Relaxed crystal structures

RbRhF4 (I4/mcm), relaxed in r2SCAN:
{"group": "I4/mcm", "cell": {"a": 5.334, "c": 13.082}, "sites": [["Rb", "4b", 0, 0.5, 0.25], ["Rh", "4c", 0, 0, 0], ["F", "8f", 0, 0, 0.1503], ["F", "8h", 0.1668, 0.6668, 0]]}

CaEuF4 (I41/amd), relaxed in r2SCAN:
{"group": "I4_1/amd", "origin": 1, "cell": {"a": 5.643, "c": 11.197}, "sites": [["Ca", "4a", 0, 0, 0], ["Eu", "4b", 0, 0, 0.5], ["F", "16f", 0.2347, 0.25, 0.125]]}

SrYbF4 (I41/amd), relaxed in r2SCAN:
{"group": "I4_1/amd", "origin": 1, "cell": {"a": 5.672, "c": 11.308}, "sites": [["Yb", "4a", 0, 0, 0], ["Sr", "4b", 0, 0, 0.5], ["F", "16f", 0.2392, 0.25, 0.125]]}

SrHgF4 (I41/amd), relaxed in r2SCAN:
{"group": "I4_1/amd", "origin": 1, "cell": {"a": 5.672, "c": 11.334}, "sites": [["Hg", "4a", 0, 0, 0], ["Sr", "4b", 0, 0, 0.5], ["F", "16f", 0.2415, 0.25, 0.125]]}

CaPtF4 (I4/mcm), relaxed in r2SCAN:
{"group": "I4/mcm", "cell": {"a": 5.578, "c": 10.568}, "sites": [["Ca", "4a", 0, 0, 0.25], ["Pt", "4d", 0, 0.5, 0], ["F", "16l", 0.1696, 0.6696, 0.1402]]}
